Relaxed point defects in Sc3Ga5O12 (Ia-3d)

Each is one defect in a periodic cell, named by the atoms that it adds and removes. Nearby atoms may have rearranged, and its site needn't be the most stable one. Unless it was free, the lattice is the bulk crystal's, which may come from another functional.

Ca in place of one Ga atom (CaGa19O48Sc12, charge -1), loosely relaxed in r2SCAN:
80
Lattice="5.9749 5.9749 -5.9749 5.9749 5.9749 5.9749 5.9749 -5.9749 -5.9749" pbc="T T T"
O 11.68 0.867 -9.934
Ga 10.457 0.019 -8.901
O 13.165 2.298 -8.634
O 9.219 1.176 -8.214
Ga 11.948 2.994 -7.477
O 8.26 3.307 -7.138
O 7.779 -0.323 -6.699
O 11.228 1.803 -6.301
O 12.656 4.158 -6.261
O 6.84 -3.954 -6.246
Ga 8.97 -1.5 -5.98
Ga 5.976 0 -5.977
Sc 8.953 1.494 -5.979
Ga 9.027 4.481 -5.959
Sc 14.932 4.47 -6.019
O 6.738 1.786 -5.686
O 10.134 -0.283 -5.273
O 13.737 6.265 -5.213
O 7.997 5.707 -5.112
O 8.273 -2.657 -4.762
O 14.219 2.699 -4.799
O 9.714 3.244 -4.801
Sc 6.025 -2.982 -4.471
Ga 5.958 2.923 -4.483
Sc 11.949 2.976 -4.482
O 6.26 -0.703 -4.16
O 12.241 0.762 -4.19
O 11.626 5.252 -4.175
O 8.677 1.177 -3.708
O 15.259 4.813 -3.691
O 9.294 7.19 -3.679
O 7.136 3.687 -3.307
O 13.126 8.245 -3.276
O 4.8 2.235 -3.246
Sc 4.482 0.001 -2.978
Ga 7.476 0.003 -2.995
Sc 10.445 -0.044 -2.997
Ga 2.989 2.987 -2.989
Ga 8.963 2.988 -2.99
Sc 7.482 6.02 -2.978
Ga 10.451 5.972 -2.983
Sc 13.445 5.972 -3
O 4.798 -2.268 -2.702
O 10.79 2.287 -2.671
O 13.128 3.74 -2.732
O 8.635 -1.213 -2.298
O 2.669 1.162 -2.286
O 9.249 4.799 -2.271
O 6.301 0.723 -1.802
O 5.688 5.214 -1.79
O 11.667 6.678 -1.818
Sc 5.981 2.997 -1.496
Ga 11.969 3.052 -1.496
Sc 11.911 8.957 -1.507
O 8.213 2.73 -1.178
O 3.71 3.275 -1.179
O 9.655 8.634 -1.215
O 9.933 0.27 -0.865
O 4.19 -0.291 -0.764
O 7.792 6.26 -0.708
O 11.188 4.189 -0.293
Ca 0.003 0.001 -0.002
Ga 5.977 -0.001 -0.002
Sc 2.999 1.505 0.043
Ga 8.899 1.493 -0.019
Sc 8.977 4.48 0.002
Ga 5.976 5.975 -0.002
Ga 8.957 7.475 0
O 5.27 1.815 0.283
O 6.697 4.173 0.32
O 11.088 9.932 0.269
O 10.148 6.298 0.72
O 9.661 2.671 1.159
Ga 5.977 2.982 1.497
O 8.706 4.8 2.236
O 4.762 3.681 2.655
Ga 7.469 5.959 2.922
Ga 2.99 2.988 2.987
Ga 8.962 2.987 2.985
O 6.247 5.111 3.955

Ca in place of one Ga atom (CaGa19O48Sc12, charge +1, atomic moments summing to 1.8 μB), loosely relaxed in r2SCAN:
80
Lattice="5.9749 5.9749 -5.9749 5.9749 5.9749 5.9749 5.9749 -5.9749 -5.9749" pbc="T T T"
O 11.707 0.879 -9.912
Ga 10.454 0.028 -8.891
O 13.163 2.304 -8.636
O 9.219 1.184 -8.209
Ga 11.937 2.997 -7.464
O 8.245 3.321 -7.135
O 7.776 -0.321 -6.702
O 11.227 1.8 -6.297
O 12.666 4.16 -6.26
O 6.853 -3.934 -6.217
Ga 8.974 -1.489 -5.993
Ga 5.976 0 -5.977
Sc 8.961 1.494 -5.977
Sc 14.878 4.478 -5.958
Ga 9.036 4.478 -5.949
O 6.739 1.788 -5.687
O 10.135 -0.285 -5.261
O 13.738 6.267 -5.214
O 8.017 5.732 -5.096
O 8.279 -2.664 -4.771
O 14.218 2.701 -4.795
O 9.718 3.241 -4.794
Sc 5.952 -2.931 -4.473
Ga 5.948 2.912 -4.48
Sc 11.949 2.981 -4.48
O 6.262 -0.716 -4.163
O 12.242 0.762 -4.189
O 11.63 5.25 -4.176
O 8.678 1.179 -3.707
O 15.274 4.817 -3.707
O 9.291 7.186 -3.672
O 7.131 3.704 -3.324
O 13.13 8.245 -3.278
O 4.792 2.23 -3.246
Ga 2.989 -2.988 -2.99
Sc 4.481 0.002 -2.983
Ga 7.465 0.015 -3.001
Sc 10.452 0.018 -3.044
Ga 2.989 2.987 -2.989
Ga 8.963 2.989 -2.99
Ga 10.463 5.961 -2.979
Sc 13.447 5.971 -2.995
Sc 7.476 5.957 -2.933
O 4.797 -2.27 -2.701
O 10.794 2.272 -2.656
O 13.136 3.746 -2.732
O 8.637 -1.209 -2.306
O 2.654 1.158 -2.27
O 9.249 4.798 -2.273
O 6.299 0.726 -1.802
O 5.686 5.213 -1.789
O 11.665 6.692 -1.816
Sc 5.979 2.993 -1.498
Ga 11.978 3.062 -1.499
Sc 11.983 8.905 -1.506
O 8.209 2.734 -1.186
O 3.709 3.274 -1.182
O 9.646 8.642 -1.206
O 9.911 0.244 -0.882
O 4.189 -0.292 -0.765
O 7.792 6.26 -0.718
O 11.188 4.188 -0.292
Ca 0.001 -0.001 -0.001
Ga 5.977 0 -0.002
Sc 3.049 1.499 -0.02
Ga 8.891 1.498 -0.031
Sc 8.968 4.481 0
Ga 5.976 5.975 -0.001
Ga 8.952 7.464 0.016
O 11.07 9.908 0.238
O 5.26 1.814 0.283
O 6.7 4.175 0.318
O 10.151 6.297 0.723
O 9.681 2.655 1.155
Ga 5.989 2.978 1.485
O 8.709 4.791 2.23
O 4.766 3.671 2.658
Ga 7.474 5.947 2.913
Ga 2.989 2.989 2.985
O 6.222 5.096 3.935

Ca in place of one Ga atom (CaGa19O48Sc12, charge +3), loosely relaxed in r2SCAN:
80
Lattice="5.9749 5.9749 -5.9749 5.9749 5.9749 5.9749 5.9749 -5.9749 -5.9749" pbc="T T T"
O 11.154 0.798 -10.491
Ga 10.352 0.055 -8.936
O 12.958 2.333 -8.888
Ga 14.745 2.92 -8.679
O 9.154 1.265 -8.284
Ga 11.876 3.08 -7.579
O 8.225 3.398 -7.057
O 7.757 -0.388 -6.828
O 11.188 1.879 -6.433
O 12.687 4.137 -6.318
Ga 11.978 0.119 -6.151
Ga 9 -1.471 -6.148
O 7.099 -3.686 -5.982
Ga 6.025 -0.082 -5.958
Sc 8.952 1.515 -6.018
Ga 9.105 4.446 -5.806
Sc 15.08 4.441 -5.802
O 6.752 1.729 -5.664
O 10.135 -0.178 -5.503
O 13.745 6.208 -5.239
O 8.02 5.682 -5.005
O 14.299 2.703 -4.807
O 9.81 3.167 -4.681
O 9.141 -2.529 -4.576
Sc 12.03 3.055 -4.629
Sc 5.717 -2.85 -4.534
Ga 5.987 2.904 -4.455
O 6.601 -0.964 -4.309
O 12.169 0.889 -4.318
O 11.63 5.261 -4.185
O 8.644 1.109 -3.758
O 15.178 4.767 -3.594
O 9.269 7.191 -3.511
Sc 10.403 0.027 -3.345
O 4.747 2.217 -3.267
O 7.183 3.595 -3.253
O 13.007 8.347 -3.24
Ga 7.488 -0.095 -2.961
Sc 7.614 5.765 -2.954
Sc 13.386 5.936 -3
Sc 4.312 0.066 -2.891
Ga 9.013 2.829 -2.896
Ga 14.873 2.925 -2.938
Ga 10.476 5.938 -2.938
O 13.018 3.612 -2.781
O 4.7 -2.086 -2.714
O 9.29 4.693 -2.27
O 2.483 1.093 -2.225
O 10.694 1.869 -2.215
O 8.798 -1.1 -2.092
O 5.757 5.4 -2.001
O 6.219 0.64 -1.883
O 11.665 6.667 -1.774
Sc 5.971 2.898 -1.535
Ga 12.007 2.938 -1.429
Sc 11.987 8.815 -1.377
O 8.161 2.617 -1.153
O 3.732 3.192 -1.19
O 9.75 8.657 -1.151
O 7.871 6.327 -0.764
O 4.168 -0.258 -0.656
O 11.123 4.152 -0.355
Ga 6.011 -0.016 -0.029
Sc 8.954 4.511 -0.016
Ga 8.821 1.574 0.145
Ga 9.076 7.438 0.058
Sc 3.158 1.476 0.217
O 6.643 4.259 0.182
O 10.289 0.429 0.331
O 5.353 1.804 0.287
O 11.281 10.01 0.27
O 10.23 6.234 0.797
O 9.53 2.849 1.221
Ga 6.027 3.075 1.416
O 4.417 3.798 2.142
O 8.592 4.867 2.187
Ga 7.315 5.968 2.781
Ga 8.852 3.115 3.043
O 5.99 4.935 3.612
Ca 6.337 5.985 5.579

Ca in place of one Ga atom (CaGa19O48Sc12, atomic moments summing to 0.9 μB), loosely relaxed in r2SCAN:
80
Lattice="5.9749 5.9749 -5.9749 5.9749 5.9749 5.9749 5.9749 -5.9749 -5.9749" pbc="T T T"
Ca 11.936 0.008 -11.935
O 11.72 0.913 -9.887
Ga 10.467 0.027 -8.875
O 13.15 2.275 -8.636
O 9.228 1.185 -8.209
Ga 11.928 3 -7.471
O 8.255 3.311 -7.141
O 7.781 -0.32 -6.7
O 11.232 1.796 -6.3
O 12.655 4.155 -6.263
O 6.825 -3.947 -6.237
Ga 8.971 -1.496 -5.979
Ga 5.978 0.011 -5.976
Sc 8.961 1.494 -5.976
Ga 9.023 4.479 -5.952
Sc 14.918 4.465 -6.02
Ga 11.946 5.974 -5.972
O 6.748 1.79 -5.677
O 10.137 -0.283 -5.266
O 13.737 6.261 -5.216
O 7.984 5.699 -5.104
O 8.28 -2.656 -4.757
O 14.221 2.707 -4.791
O 9.712 3.237 -4.8
Sc 6.004 -2.909 -4.512
Ga 5.956 2.924 -4.477
Sc 11.954 2.983 -4.483
O 6.265 -0.706 -4.166
O 12.24 0.761 -4.183
O 11.633 5.247 -4.173
O 8.678 1.169 -3.695
O 15.286 4.827 -3.697
O 9.299 7.188 -3.679
O 7.143 3.692 -3.306
O 13.132 8.242 -3.274
O 4.8 2.237 -3.241
Ga 2.991 -2.985 -2.991
Sc 4.477 0.013 -2.972
Ga 7.469 0 -2.988
Sc 10.439 -0.003 -3.008
Ga 2.995 2.994 -2.985
Ga 8.97 2.982 -2.987
Sc 7.522 5.934 -2.958
Ga 10.468 5.98 -2.984
Sc 13.454 5.973 -3
O 4.804 -2.262 -2.713
O 10.796 2.284 -2.672
O 13.139 3.75 -2.732
O 8.613 -1.231 -2.291
O 2.663 1.164 -2.279
O 9.266 4.797 -2.276
O 6.296 0.724 -1.799
O 5.705 5.211 -1.79
O 11.671 6.695 -1.813
Sc 5.977 2.987 -1.486
Ga 11.976 3.058 -1.504
Sc 11.949 8.931 -1.486
O 8.214 2.737 -1.179
O 3.709 3.275 -1.176
O 9.626 8.632 -1.212
O 9.925 0.268 -0.876
O 4.184 -0.29 -0.757
O 7.798 6.248 -0.704
O 11.19 4.199 -0.302
Sc 3 1.504 0.042
Ga 8.893 1.494 -0.023
Sc 8.974 4.48 0.01
Ga 5.981 5.97 0.006
Ga 8.952 7.47 0.016
O 5.264 1.815 0.291
O 6.698 4.169 0.327
O 11.093 9.921 0.255
O 10.152 6.3 0.728
O 9.675 2.664 1.157
Ga 5.984 2.977 1.501
O 8.705 4.798 2.237
O 4.774 3.685 2.673
Ga 7.471 5.957 2.926
Ga 3.001 2.983 2.979
O 6.233 5.112 3.959

Ca in place of one Ga atom (CaGa19O48Sc12, charge +2, atomic moments summing to 2.7 μB), loosely relaxed in r2SCAN:
80
Lattice="5.9749 5.9749 -5.9749 5.9749 5.9749 5.9749 5.9749 -5.9749 -5.9749" pbc="T T T"
O 11.721 0.893 -9.914
Ga 8.953 -2.994 -8.937
Ga 10.469 0.031 -8.893
O 13.222 2.233 -8.563
O 9.238 1.182 -8.206
Ga 11.948 2.967 -7.461
O 8.262 3.331 -7.15
O 7.774 -0.302 -6.711
O 11.227 1.785 -6.288
O 12.674 4.152 -6.271
O 6.868 -3.944 -6.225
Ga 8.947 -1.48 -5.982
Sc 8.984 1.499 -5.988
Ga 9.042 4.488 -5.948
Sc 14.838 4.452 -5.876
O 6.752 1.798 -5.69
O 10.139 -0.301 -5.249
O 13.754 6.255 -5.229
O 8.013 5.734 -5.088
O 14.2 2.693 -4.766
O 9.738 3.255 -4.803
O 8.225 -2.582 -4.708
Sc 5.964 -2.908 -4.503
Ga 5.93 2.901 -4.484
Sc 11.952 2.999 -4.478
O 6.251 -0.689 -4.165
O 12.248 0.76 -4.188
O 11.658 5.255 -4.183
O 8.686 1.206 -3.732
O 15.289 4.809 -3.706
O 9.375 7.24 -3.746
O 7.123 3.712 -3.349
O 13.17 8.22 -3.292
O 4.785 2.239 -3.23
Sc 10.46 0.103 -3.102
Ga 3.027 -3.005 -3.011
Sc 4.49 0.007 -2.986
Ga 7.464 0.052 -3.029
Ga 8.962 3.015 -3.012
Ga 10.479 5.976 -3.006
Sc 13.459 5.969 -2.984
Sc 7.472 5.942 -2.917
O 4.837 -2.296 -2.721
O 13.136 3.756 -2.726
O 10.793 2.272 -2.649
O 8.676 -1.151 -2.332
O 2.65 1.141 -2.277
O 9.253 4.825 -2.304
O 6.313 0.731 -1.806
O 5.695 5.207 -1.792
O 11.654 6.718 -1.817
Sc 5.982 2.991 -1.496
Ga 11.989 3.06 -1.495
Sc 12.086 8.873 -1.515
O 8.213 2.751 -1.209
O 3.683 3.268 -1.153
O 9.562 8.678 -1.163
O 9.882 0.216 -0.942
O 4.195 -0.285 -0.768
O 7.799 6.229 -0.697
O 11.195 4.196 -0.295
Ga 8.87 1.5 -0.061
Ga 5.985 -0.005 -0.015
Sc 3.062 1.492 -0.024
Sc 8.978 4.478 -0.003
Ga 5.976 5.959 0.001
Ga 11.947 5.989 -0.01
Ga 8.925 7.449 0.048
O 11.038 9.875 0.199
O 5.287 1.817 0.258
O 6.708 4.17 0.328
O 10.157 6.312 0.729
O 9.699 2.63 1.124
Ga 6.019 2.952 1.479
O 8.734 4.771 2.22
O 4.826 3.624 2.71
Ga 7.49 5.926 2.886
Ga 3.006 2.996 2.985
O 6.217 5.069 3.909
Ca 5.973 5.973 5.97
